Relaxed structures: P63mc ZnO(11-20) on Pnna BiNbO4(010)

1 cell of ZnO(11-20) on 1 of BiNbO4(010), with [0001] along [001]; the film is strained by +1.5% and −4.3% in the plane and +1.5% along its normal. The learned potential PET-MAD placed the film on the substrate, for up to three pairs of terminations. DFT then relaxed up to 6 Å on each side of the interface, with the rest of the substrate held and the rest of the film rigid, and the same atoms of each slab alone.

The interface (8 Bi, 8 Nb, 60 O and 28 Zn atoms), relaxed in r2SCAN+rVV10:
104
Lattice="4.9798 0 0 0 5.6805 0 0 0 60.48" pbc="T T F"
Bi 3.579 4.158 7.777
O 4.368 2.336 8.353
O 0.292 5.044 8.497
O 2.464 0.698 9.556
O 2.586 3.715 9.573
Nb 3.707 1.892 10.122
Nb 1.115 4.854 10.236
O 4.965 0.695 10.905
O 0.068 3.488 10.876
O 2.889 2.359 11.892
O 2.036 5.189 11.992
Bi 1.369 1.42 13.086
Bi 3.611 4.26 13.086
O 2.907 0.469 14.24
O 2.073 3.31 14.24
O 0.025 2.041 15.334
O 4.955 4.881 15.334
Nb 3.735 0.859 16.004
Nb 1.245 3.699 16.004
O 2.465 2.041 16.674
O 2.515 4.881 16.674
O 4.563 0.469 17.768
O 0.417 3.31 17.768
Bi 1.121 1.42 18.922
Bi 3.859 4.26 18.922
O 4.563 2.371 20.076
O 0.417 5.211 20.076
O 2.465 0.799 21.17
O 2.515 3.639 21.17
Nb 3.735 1.981 21.84
Nb 1.245 4.821 21.84
O 0.025 0.799 22.51
O 4.955 3.639 22.51
O 2.907 2.371 23.605
O 2.073 5.211 23.605
Bi 1.369 1.42 24.759
Bi 3.611 4.26 24.759
O 3.022 0.529 25.836
O 1.975 3.403 25.883
O 0.316 1.734 27.148
O 4.681 4.55 27.132
Nb 3.822 0.715 27.634
Nb 1.217 3.584 27.767
O 2.73 2.144 28.105
O 2.156 5.15 28.314
O 4.394 0.386 29.538
O 0.742 3.117 29.554
Bi 1.45 0.933 29.915
O 3.343 3.364 31.414
Zn 1.447 3.481 31.428
Zn 3.974 5.135 31.379
O 0.929 5.316 31.636
O 3.439 0.512 32.992
O 0.91 2.443 33.01
Zn 3.909 2.425 32.978
Zn 1.491 0.593 33.229
O 3.417 3.347 34.669
Zn 1.445 3.364 34.672
Zn 3.929 5.242 34.657
O 0.918 5.244 34.752
O 3.424 0.508 36.309
O 0.927 2.411 36.308
Zn 3.93 2.406 36.306
Zn 1.453 0.529 36.362
Zn 1.439 3.342 37.956
O 3.413 3.343 37.956
O 0.923 5.235 37.956
Zn 3.93 5.236 37.956
Zn 1.439 0.501 39.596
O 3.413 0.502 39.595
O 0.923 2.395 39.596
Zn 3.93 2.396 39.595
Zn 1.439 3.342 41.235
O 3.413 3.343 41.235
O 0.923 5.235 41.235
Zn 3.93 5.236 41.235
Zn 1.439 0.501 42.875
O 3.413 0.502 42.874
O 0.923 2.395 42.875
Zn 3.93 2.396 42.874
Zn 1.439 3.342 44.514
O 3.413 3.343 44.514
O 0.923 5.235 44.514
Zn 3.93 5.236 44.514
Zn 1.439 0.501 46.153
O 3.413 0.502 46.153
O 0.923 2.395 46.154
Zn 3.93 2.396 46.153
Zn 1.439 3.342 47.793
O 3.413 3.343 47.792
O 0.923 5.235 47.793
Zn 3.93 5.236 47.793
Zn 1.447 0.517 49.406
O 3.423 0.49 49.438
O 0.933 2.41 49.439
Zn 3.937 2.381 49.407
O 3.409 3.329 51.052
Zn 1.441 3.375 51.109
Zn 3.93 5.208 51.111
O 0.919 5.255 51.053
Zn 1.563 0.715 52.469
Zn 4.055 2.191 52.47
O 3.399 0.457 52.718
O 0.91 2.451 52.719

The slab of Pnna BiNbO4(010) alone (8 Bi, 8 Nb and 32 O atoms), relaxed in r2SCAN+rVV10:
48
Lattice="4.9798 0 0 0 5.6805 0 0 0 35.84" pbc="T T F"
Bi 3.579 4.158 6.832
O 4.368 2.336 7.407
O 0.292 5.044 7.551
O 2.464 0.698 8.61
O 2.586 3.715 8.627
Nb 3.707 1.892 9.176
Nb 1.115 4.854 9.291
O 0.068 3.488 9.931
O 4.965 0.695 9.959
O 2.889 2.359 10.946
O 2.036 5.189 11.047
Bi 1.369 1.42 12.141
Bi 3.611 4.26 12.141
O 2.907 0.469 13.295
O 2.073 3.31 13.295
O 0.025 2.041 14.389
O 4.955 4.881 14.389
Nb 3.735 0.859 15.059
Nb 1.245 3.699 15.059
O 2.465 2.041 15.729
O 2.515 4.881 15.729
O 4.563 0.469 16.823
O 0.417 3.31 16.823
Bi 1.121 1.42 17.977
Bi 3.859 4.26 17.977
O 4.563 2.371 19.131
O 0.417 5.211 19.131
O 2.465 0.799 20.225
O 2.515 3.639 20.225
Nb 3.735 1.981 20.895
Nb 1.245 4.821 20.895
O 0.025 0.799 21.565
O 4.955 3.639 21.565
O 2.907 2.371 22.659
O 2.073 5.211 22.659
Bi 1.369 1.42 23.813
Bi 3.611 4.26 23.813
O 2.932 0.474 24.926
O 2.093 3.338 25.036
O 0.102 1.962 26.049
O 4.791 4.71 26.092
Nb 3.887 0.721 26.668
Nb 1.253 3.676 26.842
O 2.555 2.029 27.314
O 2.25 5.136 27.483
O 4.623 0.472 28.432
O 0.647 3.098 28.528
Bi 1.507 1.174 28.982

The strained slab of P63mc ZnO(11-20) alone (28 O and 28 Zn atoms), relaxed in r2SCAN+rVV10:
56
Lattice="4.9798 0 0 0 5.6805 0 0 0 34.56" pbc="T T F"
O 3.396 3.293 6.619
O 0.905 5.286 6.619
Zn 1.56 3.551 6.869
Zn 4.049 5.028 6.872
Zn 1.435 0.531 8.228
Zn 3.925 2.366 8.227
O 3.404 0.487 8.29
O 0.914 2.411 8.286
O 3.417 3.329 9.897
Zn 1.44 3.354 9.933
O 0.927 5.246 9.897
Zn 3.93 5.22 9.934
Zn 1.433 0.5 11.539
O 0.921 2.39 11.55
Zn 3.924 2.392 11.538
O 3.411 0.503 11.551
Zn 1.44 3.338 13.178
O 3.413 3.34 13.177
O 0.924 5.232 13.178
Zn 3.93 5.233 13.178
Zn 1.44 0.498 14.817
O 3.413 0.499 14.817
O 0.924 2.392 14.817
Zn 3.93 2.393 14.817
Zn 1.44 3.338 16.457
O 3.413 3.34 16.456
O 0.924 5.232 16.457
Zn 3.93 5.233 16.456
Zn 1.44 0.498 18.096
O 3.413 0.499 18.096
O 0.924 2.392 18.096
Zn 3.93 2.393 18.096
Zn 1.44 3.338 19.736
O 3.413 3.34 19.735
O 0.924 5.232 19.736
Zn 3.93 5.233 19.735
Zn 1.44 0.498 21.375
O 3.413 0.499 21.374
O 0.924 2.392 21.375
Zn 3.93 2.393 21.375
Zn 1.44 3.338 23.014
O 3.413 3.34 23.014
O 0.924 5.232 23.015
Zn 3.93 5.233 23.014
Zn 1.448 0.514 24.628
Zn 3.938 2.378 24.629
O 3.423 0.487 24.66
O 0.934 2.407 24.661
O 3.41 3.326 26.273
Zn 1.441 3.371 26.33
Zn 3.931 5.205 26.332
O 0.919 5.252 26.275
Zn 1.563 0.711 27.69
Zn 4.055 2.187 27.692
O 3.4 0.454 27.939
O 0.91 2.448 27.941
